Relaxed structures from a DFT study of B on Si's site next to F on C's site in SiC (P63mc)

They can include metastable forms and reference structures, such as a clean host or a free molecule. Learned potentials proposed many of the starting structures, and made any amorphous part.

A periodic cell (BC79FSi79, charge +2), relaxed in HSE06:
160
Lattice="-6.1457 10.6446 0 7.6821 -2.6612 -10.0564 -12.2914 -5.3223 0" pbc="T T T"
Si -1.529 -2.675 -10.054
Si -6.173 -0.029 -10.052
Si 3.078 0.012 -10.054
Si -7.693 2.652 -10.052
Si 1.543 2.658 -10.051
Si 3.049 5.322 -10.054
Si 0.061 -5.308 -10.036
Si 1.556 -2.652 -10.042
Si 4.597 -2.646 -10.046
Si -3.073 -0.037 -10.045
Si 0.025 -0.029 -10.049
Si -4.761 2.533 -9.984
Si -1.386 2.536 -9.987
Si -0.06 5.34 -10.037
B -3.071 5.778 -9.889
C -3.073 5.365 -8.312
C -6.145 -5.318 -8.172
C -3.068 -5.322 -8.172
C -7.685 -2.656 -8.173
C -4.61 -2.662 -8.172
C -1.535 -2.659 -8.171
C 1.533 -2.645 -8.162
C 4.61 -2.645 -8.166
C -9.222 0.002 -8.17
C -6.147 0 -8.17
C -3.073 -0.005 -8.17
C -0.003 0.005 -8.168
C 3.071 0.011 -8.168
C -10.754 2.663 -8.174
C -7.678 2.662 -8.172
C -4.594 2.668 -8.174
C -1.554 2.669 -8.177
C 1.532 2.667 -8.17
C -6.145 5.33 -8.167
C -0.001 5.33 -8.169
Si -4.609 -6.209 -7.556
Si -6.15 -3.545 -7.552
Si -3.07 -3.548 -7.55
Si -4.592 4.476 -7.583
Si -1.554 4.477 -7.584
Si -0.001 -3.538 -7.535
Si -7.688 -0.887 -7.538
Si -4.613 -0.892 -7.542
Si -1.535 -0.892 -7.534
Si 1.538 -0.876 -7.532
Si 4.607 -0.877 -7.546
Si -9.223 1.774 -7.542
Si -6.159 1.767 -7.527
Si -3.073 1.756 -7.531
Si 0.012 1.773 -7.527
Si 3.075 1.781 -7.536
Si -7.678 4.437 -7.548
Si 1.533 4.441 -7.539
Si -3.074 7.12 -7.547
Si -0.002 7.106 -7.542
C -7.691 -6.21 -5.651
C -6.148 -3.548 -5.654
C -3.072 -3.549 -5.653
C -10.758 -0.885 -5.652
C -12.294 1.776 -5.653
C -9.217 1.774 -5.651
C -3.074 1.771 -5.652
C -10.755 4.432 -5.658
C -7.673 4.43 -5.655
C -4.599 4.442 -5.682
C -1.551 4.442 -5.683
C -3.078 7.096 -5.658
C -9.215 -3.541 -5.642
C -7.681 -0.885 -5.646
C -4.61 -0.883 -5.648
C -1.539 -0.886 -5.644
C 1.535 -0.879 -5.645
C -6.141 1.773 -5.647
C -0.004 1.78 -5.648
C -6.152 7.103 -5.644
Si -6.156 -5.33 -5.078
Si -4.61 -2.654 -5.069
Si -9.207 5.313 -5.079
Si -9.222 -5.315 -5.026
Si -10.754 -2.655 -5.025
Si -7.679 -2.654 -5.019
Si -1.54 -2.654 -5.018
Si -9.221 -0.002 -5.028
Si -6.146 -0.003 -5.019
Si -3.071 -0.002 -5.017
Si -0.002 0.003 -5.023
Si -10.756 2.653 -5.037
Si -7.681 2.655 -5.031
Si -4.605 2.67 -5.036
Si -1.541 2.67 -5.035
Si -6.137 5.327 -5.04
Si -3.074 5.325 -5.036
Si -0.008 5.321 -5.041
Si -4.613 7.989 -5.029
Si -1.54 7.98 -5.035
C -12.297 -0.006 -3.152
C -4.61 2.667 -3.15
C -9.212 -5.321 -3.138
C -10.75 -2.662 -3.14
C -7.661 -2.657 -3.118
C -4.609 -2.668 -3.14
C -9.216 -0.006 -3.142
C -6.137 -0.011 -3.13
C -3.08 -0.009 -3.13
C -0.001 0.001 -3.14
C -13.833 2.658 -3.146
C -10.756 2.651 -3.143
C -7.679 2.654 -3.144
C -1.539 2.661 -3.149
C -12.297 5.307 -3.143
C -9.21 5.306 -3.144
C -6.15 5.322 -3.148
C -3.078 5.323 -3.15
C -7.701 7.989 -3.119
C -4.615 7.986 -3.142
Si -10.753 6.198 -2.856
Si -10.754 -4.435 -2.515
Si -7.687 -4.428 -2.518
Si -12.291 -1.779 -2.517
Si -9.212 -1.777 -2.508
Si -6.122 -1.775 -2.467
Si -3.094 -1.772 -2.467
Si -13.831 0.879 -2.521
Si -10.757 0.869 -2.52
Si -7.678 0.875 -2.515
Si -4.608 0.896 -2.51
Si -1.539 0.886 -2.515
Si -15.369 3.546 -2.515
Si -12.294 3.519 -2.526
Si -9.217 3.517 -2.525
Si -6.143 3.548 -2.517
Si -3.072 3.55 -2.517
Si -7.674 6.218 -2.523
Si -4.611 6.211 -2.519
Si -6.152 8.874 -2.508
C -10.747 -4.44 -0.624
C -12.281 -1.784 -0.625
C -9.179 -1.787 -0.619
C -6.008 -1.814 -0.556
C -13.83 0.877 -0.628
C -10.752 0.87 -0.626
C -7.674 0.867 -0.624
C -4.609 0.906 -0.619
C -1.54 0.879 -0.624
C -15.373 3.544 -0.622
C -12.29 3.522 -0.628
C -9.219 3.52 -0.628
C -6.149 3.552 -0.624
C -3.07 3.551 -0.625
F -10.751 5.901 -0.555
C -13.786 6.21 -0.624
C -7.723 6.213 -0.627
C -4.621 6.212 -0.627
C -9.354 8.833 -0.557
C -6.183 8.864 -0.62
Si -10.738 -2.665 -0.002
Si -12.293 -0.013 -0.002
Si -1.535 2.659 -0.003
Si -3.08 5.319 -0.001
Si -6.15 10.641 -0.001

A periodic cell (BC79FSi79), relaxed in HSE06:
160
Lattice="-6.1457 10.6446 0 7.6821 -2.6612 -10.0564 -12.2914 -5.3223 0" pbc="T T T"
Si 0.001 -5.321 -10.052
Si 1.544 -2.667 -10.054
Si -3.07 5.313 -10.055
Si -4.608 -2.661 -10.039
Si -1.524 -2.666 -10.033
Si 0.013 -0.01 -10.034
Si -1.533 2.656 -10.04
C -6.159 -5.31 -8.199
C -3.065 -5.314 -8.193
C -7.683 -2.657 -8.169
C -4.615 -2.665 -8.154
C -1.532 -2.664 -8.154
C 1.539 -2.663 -8.166
C 4.595 -2.654 -8.199
C -9.222 0.002 -8.174
C -6.144 0.007 -8.183
C -3.098 0.012 -8.19
C 0.003 -0.004 -8.156
C 3.07 0.003 -8.174
C -10.764 2.666 -8.182
C -7.685 2.664 -8.171
C -4.613 2.658 -8.181
C -1.538 2.664 -8.156
C 1.533 2.663 -8.173
C -6.145 5.324 -8.166
C -3.07 5.324 -8.165
C -0.004 5.31 -8.196
Si -4.617 -6.173 -7.602
Si -1.549 -0.882 -7.55
Si 4.606 -0.884 -7.555
Si -9.217 1.774 -7.562
Si -0.035 7.084 -7.603
Si -6.153 -3.551 -7.533
Si -3.074 -3.551 -7.535
Si 0.003 -3.549 -7.532
Si -7.681 -0.883 -7.548
Si -4.615 -0.887 -7.541
Si 1.537 -0.889 -7.536
Si -6.146 1.774 -7.543
Si -3.078 1.776 -7.541
Si -0.001 1.775 -7.537
Si 3.07 1.778 -7.543
Si -7.684 4.437 -7.543
Si -4.607 4.434 -7.543
Si -1.534 4.437 -7.534
Si 1.532 4.437 -7.547
Si -3.071 7.1 -7.535
C -7.695 -6.2 -5.664
C -9.224 -3.541 -5.652
C -10.755 -0.877 -5.653
C -7.681 -0.88 -5.654
C -1.545 -0.892 -5.656
C -12.339 1.769 -5.737
C -7.683 4.429 -5.65
C -10.772 4.479 -5.736
C -6.155 -3.564 -5.634
C -3.075 -3.571 -5.64
C -4.609 -0.9 -5.648
C 1.532 -0.886 -5.648
C -9.239 1.788 -5.646
C -6.146 1.771 -5.65
C -3.07 1.775 -5.648
C 0 1.777 -5.647
C -4.6 4.438 -5.649
C -1.522 4.45 -5.638
C -6.143 7.092 -5.645
C -3.064 7.112 -5.635
Si -10.82 2.699 -5.33
Si -6.171 -5.343 -5.001
Si -10.757 -2.652 -5.029
Si -7.684 -2.66 -5.027
Si -4.612 -2.682 -5.021
Si -1.542 -2.673 -5.03
Si -12.274 0.032 -5.026
Si -9.219 0.001 -5.024
Si -6.138 -0.007 -5.027
Si -3.074 -0.004 -5.029
Si -0.007 -0.001 -5.033
Si 3.063 0.008 -5.029
Si -13.824 2.696 -5.002
Si -7.678 2.661 -5.021
Si -4.603 2.663 -5.027
Si -1.531 2.673 -5.027
Si -9.231 5.289 -5.026
Si -6.142 5.317 -5.027
Si -3.06 5.337 -5.021
Si -4.61 7.986 -5.025
F -11.173 2.897 -3.75
C -9.243 -5.307 -3.144
C -7.672 -2.674 -3.143
C -4.611 -2.724 -3.137
C -10.753 -2.643 -3.144
C -9.164 -0.024 -3.145
C -6.109 -0.027 -3.143
C -3.063 -0.011 -3.145
C -0.01 -0.006 -3.148
C -12.205 0.118 -3.133
C -7.627 2.623 -3.141
C -4.58 2.665 -3.143
C -1.51 2.694 -3.143
C -13.769 2.773 -3.085
C -12.35 5.207 -3.084
C -9.268 5.183 -3.134
C -6.14 5.308 -3.143
C -3.035 5.361 -3.136
C -7.696 7.942 -3.145
C -4.613 7.984 -3.142
Si -10.771 -4.424 -2.52
Si -7.701 -4.439 -2.506
Si -9.203 -1.783 -2.513
Si -6.128 -1.803 -2.511
Si -3.079 -1.803 -2.519
Si -12.26 -1.708 -2.519
Si -7.633 0.856 -2.513
Si -4.59 0.884 -2.518
Si -1.53 0.898 -2.521
Si -13.775 0.965 -2.497
Si -6.121 3.537 -2.512
Si -15.382 3.569 -2.508
Si -3.05 3.574 -2.519
Si -10.786 6.118 -2.496
Si -7.712 6.145 -2.52
Si -4.601 6.212 -2.513
Si -6.159 8.856 -2.518
Si -10.583 0.96 -2.418
Si -9.191 3.359 -2.417
B -12.686 3.775 -2.377
C -12.335 3.572 -0.771
C -10.76 -4.429 -0.629
C -12.287 -1.76 -0.629
C -9.21 -1.769 -0.624
C -6.14 -1.782 -0.619
C -13.819 0.894 -0.611
C -10.745 0.876 -0.561
C -7.673 0.88 -0.617
C -4.609 0.889 -0.63
C -1.538 0.893 -0.632
C -9.202 3.542 -0.561
C -6.142 3.543 -0.621
C -15.38 3.555 -0.619
C -3.073 3.558 -0.631
C -13.838 6.218 -0.617
C -10.752 6.196 -0.61
C -7.687 6.193 -0.631
C -4.609 6.211 -0.621
C -9.221 8.864 -0.63
C -6.154 8.868 -0.629
Si -10.75 -2.651 -0.016
Si -15.36 0.006 -0.002
Si -3.078 0 -0.021
Si -0.005 0.001 -0.017
Si -13.829 2.671 -0.021
Si -10.784 2.677 -0.038
Si -4.605 2.663 -0.004
Si -1.539 2.673 -0.022
Si -15.372 5.328 -0.001
Si -12.298 5.317 -0.019
Si -6.146 5.317 -0.004
Si -7.688 7.969 -0.02
Si -4.617 7.985 -0.004

A periodic cell (BC79FSi79, charge +2), relaxed in DD-r2SCAN (15.1% exact exchange):
160
Lattice="-6.1389 10.6329 0 7.6736 -2.6582 -10.0476 -12.2778 -5.3164 0" pbc="T T T"
Si 0.06 -5.303 -10.026
Si -1.527 -2.672 -10.044
Si 1.554 -2.648 -10.032
Si 4.593 -2.643 -10.036
Si -6.166 -0.029 -10.042
Si -3.07 -0.035 -10.035
Si 0.025 -0.029 -10.039
Si 3.074 0.011 -10.044
Si -4.751 2.533 -9.974
Si -1.389 2.535 -9.976
Si -7.684 2.649 -10.042
Si 1.541 2.654 -10.04
Si -0.059 5.333 -10.027
Si 3.046 5.316 -10.044
B -3.067 5.768 -9.88
C -3.069 5.358 -8.301
C -6.138 -5.313 -8.165
C -3.064 -5.317 -8.165
C -7.676 -2.653 -8.165
C -4.604 -2.659 -8.164
C -1.533 -2.657 -8.163
C 1.532 -2.642 -8.154
C 4.605 -2.643 -8.158
C -9.212 0.002 -8.162
C -6.14 0 -8.162
C -3.07 -0.006 -8.161
C -0.003 0.004 -8.16
C 3.068 0.01 -8.16
C -10.742 2.659 -8.166
C -7.669 2.659 -8.163
C -4.59 2.664 -8.166
C -1.551 2.665 -8.168
C 1.53 2.663 -8.162
C -6.138 5.323 -8.159
C -0.001 5.323 -8.161
Si -4.588 4.469 -7.575
Si -1.551 4.47 -7.575
Si -4.604 -6.203 -7.549
Si -6.143 -3.542 -7.545
Si -3.067 -3.544 -7.543
Si -0.001 -3.534 -7.528
Si -7.68 -0.887 -7.53
Si -4.608 -0.891 -7.535
Si -1.533 -0.891 -7.526
Si 1.536 -0.876 -7.525
Si 4.602 -0.876 -7.538
Si -9.213 1.772 -7.534
Si -6.153 1.765 -7.519
Si -3.07 1.754 -7.523
Si 0.012 1.77 -7.519
Si 3.071 1.778 -7.528
Si -7.67 4.432 -7.541
Si 1.531 4.436 -7.531
Si -3.071 7.111 -7.539
Si -0.002 7.098 -7.534
C -10.743 4.427 -5.653
C -4.595 4.437 -5.675
C -1.549 4.437 -5.676
C -3.074 7.088 -5.651
C -7.682 -6.203 -5.645
C -9.205 -3.537 -5.636
C -6.141 -3.544 -5.649
C -3.069 -3.545 -5.648
C -10.747 -0.884 -5.645
C -7.673 -0.885 -5.64
C -4.605 -0.882 -5.642
C -1.537 -0.885 -5.638
C 1.533 -0.879 -5.639
C -12.28 1.774 -5.647
C -9.207 1.772 -5.645
C -6.135 1.771 -5.641
C -3.071 1.769 -5.646
C -0.004 1.777 -5.642
C -7.665 4.425 -5.649
C -6.145 7.095 -5.638
Si -6.15 -5.325 -5.073
Si -4.605 -2.65 -5.065
Si -9.196 5.307 -5.074
Si -9.212 -5.309 -5.02
Si -10.742 -2.652 -5.019
Si -7.671 -2.651 -5.014
Si -1.538 -2.651 -5.013
Si -9.211 -0.002 -5.023
Si -6.14 -0.003 -5.013
Si -3.068 -0.002 -5.012
Si -0.001 0.003 -5.017
Si -10.744 2.65 -5.031
Si -7.673 2.653 -5.025
Si -4.6 2.667 -5.03
Si -1.539 2.667 -5.03
Si -6.13 5.321 -5.034
Si -3.071 5.319 -5.03
Si -0.007 5.315 -5.035
Si -4.607 7.98 -5.023
Si -1.538 7.971 -5.029
C -9.201 -5.315 -3.134
C -10.738 -2.659 -3.136
C -7.653 -2.655 -3.115
C -4.603 -2.665 -3.137
C -12.284 -0.006 -3.148
C -9.205 -0.006 -3.139
C -6.13 -0.01 -3.127
C -3.077 -0.009 -3.127
C -0.001 0.001 -3.136
C -10.744 2.649 -3.14
C -13.816 2.656 -3.142
C -7.671 2.652 -3.14
C -4.605 2.664 -3.146
C -1.538 2.658 -3.145
C -12.282 5.303 -3.14
C -9.202 5.301 -3.141
C -6.144 5.317 -3.144
C -3.075 5.317 -3.146
C -7.692 7.98 -3.116
C -4.61 7.977 -3.138
Si -10.741 6.193 -2.86
Si -10.742 -4.43 -2.511
Si -7.677 -4.423 -2.515
Si -12.277 -1.777 -2.514
Si -9.201 -1.775 -2.505
Si -6.115 -1.773 -2.465
Si -3.09 -1.771 -2.465
Si -13.816 0.878 -2.517
Si -10.745 0.868 -2.516
Si -7.669 0.874 -2.512
Si -4.603 0.895 -2.506
Si -1.537 0.885 -2.512
Si -15.352 3.542 -2.512
Si -12.279 3.516 -2.522
Si -9.208 3.514 -2.521
Si -6.136 3.544 -2.514
Si -3.069 3.547 -2.514
Si -7.667 6.211 -2.518
Si -4.606 6.205 -2.516
Si -6.145 8.864 -2.505
C -10.734 -4.435 -0.622
C -12.267 -1.781 -0.623
C -9.169 -1.785 -0.617
C -6.004 -1.812 -0.556
C -13.815 0.877 -0.626
C -10.74 0.87 -0.624
C -7.665 0.867 -0.622
C -4.603 0.905 -0.617
C -1.538 0.878 -0.623
C -15.356 3.54 -0.62
C -12.276 3.521 -0.626
C -9.21 3.519 -0.626
C -6.142 3.548 -0.622
C -3.066 3.547 -0.624
C -13.768 6.202 -0.622
C -7.717 6.205 -0.625
C -4.616 6.205 -0.625
C -9.341 8.823 -0.557
C -6.176 8.854 -0.618
F -10.741 5.893 -0.535
Si -10.726 -2.662 -0.001
Si -12.28 -0.013 -0.002
Si -1.534 2.656 -0.002
Si -3.076 5.313 0
Si -6.143 10.629 0

A periodic cell (BC79FSi79), relaxed in DD-r2SCAN (15.1% exact exchange):
160
Lattice="-6.1389 10.6329 0 7.6736 -2.6582 -10.0476 -12.2778 -5.3164 0" pbc="T T T"
Si -0.001 -5.314 -10.041
Si -4.605 -2.657 -10.028
Si -1.524 -2.662 -10.022
Si 1.541 -2.664 -10.043
Si 0.012 -0.009 -10.022
Si -7.683 2.664 -10.046
Si -1.533 2.654 -10.029
Si -3.068 5.308 -10.045
C -6.153 -5.304 -8.19
C -3.063 -5.308 -8.184
C -7.676 -2.653 -8.161
C 1.535 -2.659 -8.157
C 4.588 -2.65 -8.19
C -9.214 0.003 -8.165
C -6.139 0.008 -8.173
C -3.095 0.013 -8.18
C 3.065 0.004 -8.165
C -10.753 2.664 -8.175
C -7.678 2.662 -8.162
C -4.61 2.656 -8.172
C 1.53 2.661 -8.164
C -6.14 5.319 -8.157
C -3.068 5.318 -8.157
C -0.005 5.306 -8.187
C -4.611 -2.661 -8.146
C -1.532 -2.66 -8.146
C 0.001 -0.003 -8.147
C -1.538 2.662 -8.148
Si -4.613 -6.166 -7.593
Si -9.209 1.773 -7.553
Si -0.036 7.077 -7.595
Si -6.147 -3.546 -7.525
Si -3.072 -3.547 -7.526
Si 0.002 -3.544 -7.523
Si -7.674 -0.881 -7.539
Si -4.611 -0.885 -7.532
Si -1.549 -0.881 -7.541
Si 1.534 -0.887 -7.527
Si 4.599 -0.882 -7.547
Si -6.141 1.773 -7.535
Si -3.077 1.775 -7.533
Si -0.003 1.774 -7.528
Si 3.065 1.777 -7.535
Si -7.677 4.433 -7.535
Si -4.604 4.43 -7.534
Si -1.535 4.433 -7.526
Si 1.529 4.433 -7.538
Si -3.069 7.093 -7.528
C -7.689 -6.193 -5.657
C -12.327 1.768 -5.731
C -10.762 4.474 -5.73
C -6.15 -3.558 -5.627
C -3.074 -3.566 -5.633
C -9.215 -3.536 -5.645
C -10.744 -0.875 -5.647
C -7.675 -0.878 -5.647
C -4.605 -0.898 -5.641
C -1.544 -0.891 -5.649
C 1.529 -0.884 -5.641
C -9.233 1.788 -5.638
C -6.141 1.77 -5.643
C -3.068 1.774 -5.642
C -0.002 1.776 -5.641
C -7.676 4.424 -5.644
C -4.596 4.434 -5.642
C -1.522 4.446 -5.632
C -6.138 7.085 -5.638
C -3.063 7.105 -5.629
Si -10.811 2.697 -5.321
Si -6.166 -5.336 -4.996
Si -7.677 -2.656 -5.021
Si -4.609 -2.678 -5.015
Si -1.542 -2.67 -5.024
Si -10.747 -2.648 -5.022
Si -12.262 0.033 -5.021
Si -9.211 0.002 -5.017
Si -6.133 -0.006 -5.021
Si -3.072 -0.003 -5.023
Si -0.009 0 -5.027
Si 3.057 0.009 -5.023
Si -13.81 2.693 -4.998
Si -7.672 2.659 -5.014
Si -4.6 2.661 -5.021
Si -1.531 2.671 -5.021
Si -9.223 5.284 -5.021
Si -6.137 5.312 -5.021
Si -3.058 5.332 -5.014
Si -4.606 7.978 -5.019
F -11.171 2.9 -3.751
C -9.234 -5.3 -3.139
C -7.665 -2.669 -3.139
C -4.607 -2.719 -3.133
C -10.742 -2.639 -3.14
C -9.156 -0.023 -3.14
C -6.105 -0.026 -3.139
C -3.061 -0.01 -3.14
C -0.012 -0.005 -3.143
C -12.194 0.119 -3.129
C -7.62 2.621 -3.136
C -4.577 2.663 -3.139
C -1.511 2.691 -3.139
C -13.758 2.769 -3.082
C -12.339 5.206 -3.081
C -9.26 5.18 -3.131
C -6.135 5.303 -3.138
C -3.034 5.355 -3.132
C -7.69 7.935 -3.141
C -4.61 7.976 -3.138
Si -10.761 -4.419 -2.516
Si -7.695 -4.432 -2.502
Si -9.194 -1.779 -2.509
Si -6.123 -1.799 -2.507
Si -3.077 -1.8 -2.515
Si -12.248 -1.707 -2.515
Si -7.626 0.856 -2.509
Si -4.586 0.884 -2.514
Si -1.53 0.898 -2.517
Si -13.762 0.965 -2.493
Si -6.116 3.534 -2.507
Si -15.368 3.565 -2.504
Si -3.048 3.57 -2.515
Si -10.776 6.112 -2.492
Si -7.704 6.14 -2.515
Si -4.597 6.206 -2.509
Si -6.154 8.847 -2.515
Si -10.573 0.959 -2.412
Si -9.182 3.357 -2.412
B -12.674 3.772 -2.374
C -12.322 3.569 -0.765
C -10.75 -4.423 -0.627
C -12.275 -1.757 -0.627
C -9.202 -1.767 -0.622
C -6.135 -1.779 -0.617
C -13.805 0.894 -0.609
C -10.734 0.875 -0.558
C -7.666 0.88 -0.614
C -4.605 0.889 -0.628
C -1.538 0.893 -0.63
C -9.192 3.539 -0.558
C -6.136 3.54 -0.618
C -15.365 3.552 -0.617
C -3.071 3.555 -0.628
C -13.825 6.211 -0.615
C -10.742 6.189 -0.608
C -7.68 6.187 -0.629
C -4.606 6.205 -0.619
C -9.213 8.855 -0.628
C -6.149 8.859 -0.627
Si -10.739 -2.647 -0.014
Si -15.344 0.007 0
Si -3.076 0.001 -0.019
Si -0.006 0.002 -0.016
Si -13.816 2.668 -0.018
Si -10.772 2.674 -0.036
Si -4.602 2.661 -0.002
Si -1.539 2.671 -0.02
Si -12.286 5.312 -0.017
Si -6.141 5.312 -0.001
Si -7.681 7.962 -0.018
Si -4.614 7.977 -0.002

A periodic cell (BC79FSi79, charge +2), relaxed in r2SCAN:
160
Lattice="-6.1558 10.6621 0 7.6947 -2.6655 -10.0771 -12.3115 -5.3311 0" pbc="T T T"
Si 0.06 -5.317 -10.055
Si -1.531 -2.679 -10.074
Si 1.558 -2.656 -10.061
Si 4.605 -2.65 -10.065
Si -6.184 -0.029 -10.071
Si -3.078 -0.035 -10.064
Si 0.025 -0.029 -10.068
Si 3.083 0.011 -10.073
Si -7.707 2.655 -10.07
Si 1.546 2.661 -10.069
Si -0.059 5.347 -10.056
Si 3.054 5.331 -10.073
Si -4.77 2.539 -10.002
Si -1.388 2.541 -10.005
B -3.076 5.784 -9.91
C -3.078 5.373 -8.326
C -6.155 -5.327 -8.189
C -3.073 -5.331 -8.189
C -7.697 -2.661 -8.189
C -4.617 -2.666 -8.189
C -1.538 -2.664 -8.187
C 1.536 -2.649 -8.178
C 4.618 -2.65 -8.182
C -9.237 0.002 -8.186
C -6.157 0 -8.186
C -3.079 -0.006 -8.185
C -0.003 0.004 -8.184
C 3.076 0.01 -8.184
C -10.772 2.667 -8.19
C -7.691 2.666 -8.187
C -4.603 2.671 -8.191
C -1.556 2.673 -8.193
C 1.535 2.671 -8.186
C -6.155 5.338 -8.183
C -0.001 5.338 -8.185
Si -4.616 -6.22 -7.571
Si -6.16 -3.551 -7.567
Si -3.075 -3.554 -7.566
Si -7.701 -0.889 -7.552
Si -4.621 -0.894 -7.557
Si 4.615 -0.878 -7.56
Si -9.238 1.776 -7.556
Si -7.691 4.444 -7.563
Si 1.536 4.448 -7.553
Si -4.601 4.482 -7.597
Si -1.556 4.483 -7.598
Si -3.079 7.131 -7.561
Si -0.002 7.118 -7.557
Si -0.001 -3.544 -7.55
Si -1.537 -0.893 -7.548
Si 1.541 -0.878 -7.547
Si -6.171 1.769 -7.541
Si -3.078 1.759 -7.546
Si 0.013 1.775 -7.541
Si 3.08 1.783 -7.55
C -7.703 -6.22 -5.662
C -6.158 -3.554 -5.666
C -3.077 -3.554 -5.665
C -9.231 -3.547 -5.653
C -10.776 -0.886 -5.662
C -7.694 -0.887 -5.656
C -4.617 -0.885 -5.659
C -1.542 -0.887 -5.655
C 1.538 -0.881 -5.655
C -12.314 1.779 -5.664
C -9.233 1.777 -5.661
C -6.152 1.776 -5.657
C -3.08 1.774 -5.663
C -0.004 1.782 -5.659
C -10.773 4.439 -5.67
C -7.686 4.438 -5.665
C -4.608 4.449 -5.692
C -1.554 4.449 -5.693
C -6.162 7.115 -5.655
C -3.083 7.108 -5.668
Si -6.166 -5.339 -5.087
Si -4.618 -2.658 -5.079
Si -9.222 5.322 -5.088
Si -9.237 -5.324 -5.034
Si -10.771 -2.659 -5.034
Si -7.692 -2.658 -5.028
Si -1.543 -2.659 -5.027
Si -9.236 -0.002 -5.037
Si -6.157 -0.004 -5.028
Si -3.076 -0.002 -5.026
Si -0.001 0.003 -5.032
Si -10.773 2.657 -5.046
Si -7.694 2.66 -5.039
Si -4.613 2.674 -5.045
Si -1.543 2.674 -5.045
Si -6.147 5.335 -5.048
Si -3.079 5.334 -5.045
Si -0.007 5.33 -5.05
Si -4.62 8.002 -5.037
Si -1.542 7.993 -5.044
C -12.317 -0.006 -3.157
C -13.854 2.663 -3.151
C -4.618 2.671 -3.156
C -1.542 2.666 -3.155
C -9.226 5.315 -3.151
C -6.161 5.331 -3.153
C -3.083 5.332 -3.156
C -9.226 -5.33 -3.143
C -10.767 -2.666 -3.146
C -7.675 -2.662 -3.124
C -4.616 -2.673 -3.146
C -9.231 -0.006 -3.148
C -6.147 -0.011 -3.136
C -3.085 -0.009 -3.136
C -0.001 0.001 -3.146
C -10.774 2.656 -3.149
C -7.692 2.659 -3.149
C -12.316 5.317 -3.149
C -7.713 8.002 -3.125
C -4.622 7.999 -3.148
Si -10.771 6.209 -2.862
Si -10.772 -4.442 -2.519
Si -7.699 -4.435 -2.522
Si -12.311 -1.782 -2.521
Si -9.227 -1.78 -2.512
Si -6.132 -1.778 -2.472
Si -3.099 -1.776 -2.472
Si -13.854 0.881 -2.525
Si -10.774 0.87 -2.523
Si -7.69 0.876 -2.519
Si -4.616 0.898 -2.514
Si -1.541 0.888 -2.519
Si -12.313 3.526 -2.53
Si -9.233 3.524 -2.529
Si -15.394 3.552 -2.519
Si -6.153 3.554 -2.521
Si -3.077 3.556 -2.521
Si -7.688 6.228 -2.526
Si -4.618 6.222 -2.523
Si -6.162 8.888 -2.512
C -10.764 -4.447 -0.624
C -12.301 -1.786 -0.625
C -9.195 -1.79 -0.619
C -6.019 -1.817 -0.558
C -13.853 0.879 -0.628
C -10.77 0.873 -0.626
C -7.686 0.87 -0.624
C -4.616 0.908 -0.619
C -1.542 0.88 -0.625
C -15.398 3.55 -0.622
C -12.31 3.531 -0.628
C -9.234 3.528 -0.628
C -6.159 3.557 -0.624
C -3.075 3.557 -0.626
C -13.808 6.219 -0.624
C -7.736 6.222 -0.627
C -4.629 6.222 -0.627
C -9.367 8.847 -0.559
C -6.192 8.878 -0.62
F -10.769 5.918 -0.546
Si -10.756 -2.669 -0.001
Si -12.313 -0.013 -0.001
Si -1.538 2.663 -0.002
Si -3.085 5.328 0
Si -6.16 10.658 0.001
